Relaxed structures: BaAu2F12

In BaAu2F12, a fraction x of the Au atoms was replaced by Ag. Every composition used one cell of 15 atoms with 2 of these sites, and the atoms and the lattice relaxed.

BaAu2F12 (P-4m2), relaxed in rev-vdW-DF2 (VASP):
{"group": "P-4m2", "cell": {"a": 6.257, "c": 6.624}, "sites": [["Au", "2g", 0, 0.5, 0.2801], ["Ba", "1a", 0, 0, 0], ["F", "2g", 0, 0.5, 0.5694], ["F", "2g", 0, 0.5, 0.9856], ["F", "8l", 0.209, 0.2712, 0.2712]]}

BaAu2F12 (P-4m2), relaxed in vdW-DF-cx (SIESTA):
{"group": "P-4m2", "cell": {"a": 6.127, "c": 6.53}, "sites": [["Au", "2g", 0, 0.5, 0.2877], ["Ba", "1a", 0, 0, 0], ["F", "2g", 0, 0.5, 0.5821], ["F", "2g", 0, 0.5, 0.9874], ["F", "8l", 0.216, 0.2662, 0.2778]]}

BaAgAuF12 (Pmm2), relaxed in rev-vdW-DF2 (VASP):
{"group": "Pmm2", "cell": {"a": 5.849, "b": 6.672, "c": 6.469}, "sites": [["Ag", "1c", 0.5, 0, 0.7136], ["Au", "1b", 0, 0.5, 0.2797], ["Ba", "1a", 0, 0, 0.0315], ["F", "1b", 0, 0.5, 0.5771], ["F", "1b", 0, 0.5, 0.98], ["F", "1c", 0.5, 0, 0.0132], ["F", "1c", 0.5, 0, 0.4206], ["F", "4i", 0.2238, 0.2857, 0.2716], ["F", "4i", 0.2585, 0.1955, 0.7245]]}

BaAgAuF12 (Pmm2), relaxed in r2SCAN+D3(BJ) (VASP):
{"group": "Pmm2", "cell": {"a": 5.733, "b": 6.752, "c": 6.353}, "sites": [["Ag", "1c", 0.5, 0, 0.7119], ["Au", "1b", 0, 0.5, 0.2792], ["Ba", "1a", 0, 0, 0.0435], ["F", "1b", 0, 0.5, 0.5795], ["F", "1b", 0, 0.5, 0.9765], ["F", "1c", 0.5, 0, 0.0145], ["F", "1c", 0.5, 0, 0.4161], ["F", "4i", 0.2268, 0.2903, 0.2717], ["F", "4i", 0.2562, 0.1912, 0.723]]}

BaAgAuF12 (Pmm2), relaxed in vdW-DF-cx (SIESTA):
{"group": "Pmm2", "cell": {"a": 5.572, "b": 6.881, "c": 6.253}, "sites": [["Ag", "1c", 0.5, 0, 0.7082], ["Au", "1b", 0, 0.5, 0.2793], ["Ba", "1a", 0, 0, 0.0631], ["F", "1b", 0, 0.5, 0.5884], ["F", "1b", 0, 0.5, 0.9697], ["F", "1c", 0.5, 0, 0.0203], ["F", "1c", 0.5, 0, 0.402], ["F", "4i", 0.2388, 0.2931, 0.2709], ["F", "4i", 0.2433, 0.1904, 0.7213]]}

BaAg2F12 (P-4m2), relaxed in rev-vdW-DF2 (VASP):
{"group": "P-4m2", "cell": {"a": 6.18, "c": 6.5}, "sites": [["Ag", "2g", 0, 0.5, 0.2877], ["Ba", "1a", 0, 0, 0], ["F", "2g", 0, 0.5, 0.5804], ["F", "2g", 0, 0.5, 0.991], ["F", "8l", 0.2112, 0.2718, 0.278]]}

BaAg2F12 (P-4m2), relaxed in r2SCAN+D3(BJ) (VASP):
{"group": "P-4m2", "cell": {"a": 6.155, "c": 6.412}, "sites": [["Ag", "2g", 0, 0.5, 0.2885], ["Ba", "1a", 0, 0, 0], ["F", "2g", 0, 0.5, 0.5821], ["F", "2g", 0, 0.5, 0.99], ["F", "8l", 0.2103, 0.2735, 0.279]]}

BaAg2F12 (P-4m2), relaxed in vdW-DF-cx (SIESTA):
{"group": "P-4m2", "cell": {"a": 6.039, "c": 6.438}, "sites": [["Ag", "2g", 0, 0.5, 0.296], ["Ba", "1a", 0, 0, 0], ["F", "2g", 0, 0.5, 0.5953], ["F", "2g", 0, 0.5, 0.9945], ["F", "8l", 0.2194, 0.2651, 0.2845]]}
